Relaxed structures: P-4m2 InGaSb2(100) [zincblende (110)] on F-43m ZnSe(110)

3 cells of InGaSb2(100) on 4 of ZnSe(110), with [011] along [1-10]; the film is strained by +3.7% and +2.0% in the plane and −1.5% along its normal. The learned potential PET-MAD placed the film on the substrate, for up to three pairs of terminations. DFT then relaxed up to 6 Å on each side of the interface, with the rest of the substrate held and the rest of the film rigid, and the same atoms of each slab alone.

The interface (15 Ga, 15 In, 30 Sb, 40 Se and 40 Zn atoms), relaxed in r2SCAN+rVV10:
140
Lattice="7.9828 0 0 0 11.2894 0 0 0 53.76" pbc="T T F"
Se 3.988 4.357 6.854
Se 7.98 4.357 6.854
Se 3.988 10.001 6.854
Se 7.98 10.001 6.854
Zn 1.991 3.236 7.487
Zn 5.983 3.236 7.487
Zn 1.991 8.88 7.487
Zn 5.983 8.88 7.487
Zn 0.001 5.633 8.923
Zn 3.992 5.633 8.923
Zn 0.001 11.277 8.923
Zn 3.992 11.277 8.923
Se 1.995 1.408 9.024
Se 5.987 1.408 9.024
Se 1.995 7.052 9.024
Se 5.987 7.052 9.024
Zn 1.997 2.833 11.023
Zn 5.989 2.833 11.023
Se 0.001 4.252 10.979
Se 3.992 4.252 10.979
Zn 1.997 8.478 11.023
Zn 5.989 8.478 11.023
Se 0.001 9.897 10.979
Se 3.992 9.897 10.979
Zn 0 0 12.992
Zn 3.991 0 12.992
Se 1.996 1.411 12.992
Se 5.987 1.411 12.992
Zn 0 5.645 12.992
Zn 3.991 5.645 12.992
Se 1.996 7.056 12.992
Se 5.987 7.056 12.992
Zn 1.996 2.822 14.988
Zn 5.987 2.822 14.988
Se 0 4.234 14.988
Se 3.991 4.234 14.988
Zn 1.996 8.467 14.988
Zn 5.987 8.467 14.988
Se 0 9.878 14.988
Se 3.991 9.878 14.988
Zn 0 0 16.984
Zn 3.991 0 16.984
Se 1.996 1.411 16.984
Se 5.987 1.411 16.984
Zn 0 5.645 16.984
Zn 3.991 5.645 16.984
Se 1.996 7.056 16.984
Se 5.987 7.056 16.984
Zn 1.996 2.822 18.98
Zn 5.987 2.822 18.98
Se 0 4.234 18.98
Se 3.991 4.234 18.98
Zn 1.996 8.467 18.98
Zn 5.987 8.467 18.98
Se 0 9.878 18.98
Se 3.991 9.878 18.98
Zn 0.054 0.059 20.936
Zn 3.928 0.074 20.921
Se 6.002 7.011 20.908
Se 5.984 1.397 20.987
Se 1.989 1.534 21.04
Zn 0.006 5.601 20.988
Zn 3.999 5.613 20.997
Se 1.994 7.011 20.999
Zn 6 8.618 22.711
Se 3.916 9.846 22.799
Se 0.074 9.919 22.891
Se 7.906 4.194 23.02
Se 4.076 4.255 23.045
Zn 1.964 8.375 23.047
Zn 5.959 2.694 23.06
Zn 2.038 2.956 23.099
Zn 7.608 5.941 24.65
Se 5.93 7.636 24.843
Se 2.097 1.325 24.951
Zn 4.329 5.793 24.967
Se 1.988 6.761 25.017
Zn 4.082 10.89 24.957
Zn 0.087 11.072 25.047
Se 6.035 1.214 25.063
Sb 5.92 5.017 26.933
Ga 0.602 6.904 27.147
Sb 0.598 9.544 27.114
Ga 3.285 10.018 27.069
Ga 5.53 2.43 27.22
Sb 3.019 1.478 27.452
In 4.587 6.306 29.122
Sb 1.759 5.66 29.234
In 1.462 2.861 29.297
Sb 4.432 9.159 29.294
Sb 6.901 1.663 29.368
In 7.081 10.143 29.366
Sb 3.13 1.626 31.336
Sb 5.887 5.367 31.44
Ga 3.113 10.132 31.416
Ga 5.67 2.654 31.487
Ga 0.439 6.429 31.451
Sb 0.583 9.124 31.493
Sb 7.018 1.733 33.622
In 1.744 2.636 33.627
Sb 1.696 5.496 33.622
In 4.405 6.399 33.627
Sb 4.357 9.259 33.622
In 7.066 10.162 33.627
Sb 3.208 1.604 35.815
Ga 5.746 2.632 35.811
Sb 5.869 5.367 35.815
Ga 0.424 6.395 35.811
Sb 0.547 9.13 35.815
Ga 3.085 10.158 35.811
Sb 7.018 1.733 37.999
In 1.744 2.636 38.004
Sb 1.696 5.496 37.999
In 4.405 6.399 38.004
Sb 4.357 9.259 37.999
In 7.066 10.162 38.004
Sb 3.208 1.604 40.193
Ga 5.746 2.632 40.188
Sb 5.869 5.367 40.193
Ga 0.424 6.395 40.188
Sb 0.547 9.13 40.193
Ga 3.085 10.158 40.188
Sb 7.018 1.733 42.377
In 1.744 2.636 42.382
Sb 1.696 5.496 42.377
In 4.405 6.399 42.382
Sb 4.357 9.259 42.377
In 7.066 10.162 42.382
Sb 3.238 1.583 44.583
Ga 5.766 2.62 44.605
Sb 5.899 5.346 44.583
Ga 0.445 6.383 44.605
Sb 0.577 9.11 44.583
Ga 3.106 10.146 44.605
In 1.358 2.905 46.187
In 4.019 6.669 46.187
In 6.68 10.432 46.187
Sb 6.848 1.847 46.921
Sb 1.526 5.61 46.921
Sb 4.187 9.373 46.921

The strained slab of P-4m2 InGaSb2(100) [zincblende (110)] alone (15 Ga, 15 In and 30 Sb atoms), relaxed in r2SCAN+rVV10:
60
Lattice="7.9828 0 0 0 11.2894 0 0 0 33.6" pbc="T T F"
Sb 3.103 1.688 6.733
Sb 5.764 5.452 6.733
Sb 0.441 9.215 6.732
Ga 5.377 2.902 7.571
Ga 0.055 6.665 7.571
Ga 2.716 10.428 7.571
In 1.784 2.627 9.084
In 4.445 6.39 9.084
In 7.106 10.153 9.083
Sb 4.397 9.245 9.25
Sb 7.058 1.719 9.25
Sb 1.737 5.482 9.25
Sb 3.19 1.624 11.351
Ga 5.742 2.645 11.41
Sb 5.851 5.388 11.351
Ga 0.42 6.408 11.41
Sb 0.529 9.151 11.351
Ga 3.081 10.171 11.41
Sb 7.027 1.736 13.571
In 1.753 2.64 13.576
Sb 1.705 5.5 13.571
In 4.414 6.403 13.576
Sb 4.366 9.263 13.571
In 7.075 10.166 13.576
Sb 3.217 1.608 15.764
Ga 5.755 2.636 15.76
Sb 5.878 5.371 15.764
Ga 0.433 6.399 15.76
Sb 0.556 9.134 15.764
Ga 3.094 10.162 15.76
Sb 7.027 1.736 17.949
Sb 1.705 5.5 17.949
Sb 4.366 9.263 17.949
In 1.753 2.64 17.953
In 4.414 6.403 17.953
In 7.075 10.166 17.953
Sb 3.217 1.608 20.142
Ga 5.755 2.636 20.137
Sb 5.878 5.371 20.142
Ga 0.433 6.399 20.137
Sb 0.556 9.134 20.142
Ga 3.094 10.162 20.137
Sb 7.027 1.736 22.326
In 1.753 2.64 22.331
Sb 1.705 5.5 22.326
In 4.414 6.403 22.331
Sb 4.366 9.263 22.326
In 7.075 10.166 22.331
Sb 3.248 1.587 24.532
Sb 5.908 5.35 24.532
Sb 0.587 9.114 24.532
Ga 5.776 2.624 24.554
Ga 0.454 6.387 24.554
Ga 3.115 10.15 24.554
In 1.367 2.909 26.136
In 4.028 6.672 26.136
In 6.689 10.436 26.136
Sb 6.857 1.851 26.87
Sb 1.535 5.614 26.87
Sb 4.196 9.377 26.87

The strained slab of P-4m2 InGaSb2(100) [zincblende (110)] alone (15 Ga, 15 In and 30 Sb atoms), relaxed in r2SCAN+rVV10:
60
Lattice="7.9828 0 0 0 11.2894 0 0 0 33.6" pbc="T T F"
Sb 6.535 1.798 6.756
Sb 1.213 5.561 6.756
Sb 3.873 9.324 6.756
In 1.061 2.846 7.47
In 3.722 6.609 7.47
In 6.382 10.372 7.47
Sb 2.924 1.532 9.08
Ga 5.461 2.562 9.068
Sb 5.585 5.295 9.08
Ga 0.139 6.325 9.068
Sb 0.263 9.058 9.079
Ga 2.799 10.088 9.068
Sb 6.687 1.688 11.288
In 1.432 2.584 11.275
Sb 1.365 5.451 11.288
In 4.093 6.347 11.275
Sb 4.026 9.214 11.288
In 6.753 10.11 11.275
Sb 2.885 1.556 13.473
Ga 5.423 2.584 13.468
Sb 5.546 5.319 13.473
Ga 0.101 6.348 13.468
Sb 0.224 9.083 13.473
Ga 2.762 10.111 13.468
Sb 6.695 1.685 15.657
In 1.421 2.588 15.662
Sb 1.373 5.448 15.657
In 4.082 6.351 15.662
Sb 4.034 9.211 15.657
In 6.743 10.115 15.662
Ga 5.423 2.584 17.846
Ga 0.101 6.348 17.846
Ga 2.762 10.111 17.846
Sb 2.885 1.556 17.85
Sb 5.546 5.319 17.85
Sb 0.224 9.083 17.85
Sb 6.695 1.685 20.035
In 1.421 2.588 20.039
Sb 1.373 5.448 20.035
In 4.082 6.351 20.039
Sb 4.034 9.211 20.035
In 6.743 10.115 20.039
Sb 2.885 1.556 22.228
Ga 5.423 2.584 22.223
Sb 5.546 5.319 22.228
Ga 0.101 6.348 22.223
Sb 0.224 9.083 22.228
Ga 2.762 10.111 22.223
Sb 6.748 1.65 24.362
Sb 1.426 5.413 24.362
Sb 4.087 9.176 24.362
In 1.475 2.557 24.507
In 4.136 6.32 24.507
In 6.797 10.083 24.507
Ga 5.063 2.829 26.022
Ga 7.724 6.592 26.022
Ga 2.402 10.355 26.022
Sb 2.789 1.619 26.86
Sb 5.45 5.382 26.86
Sb 0.128 9.145 26.86
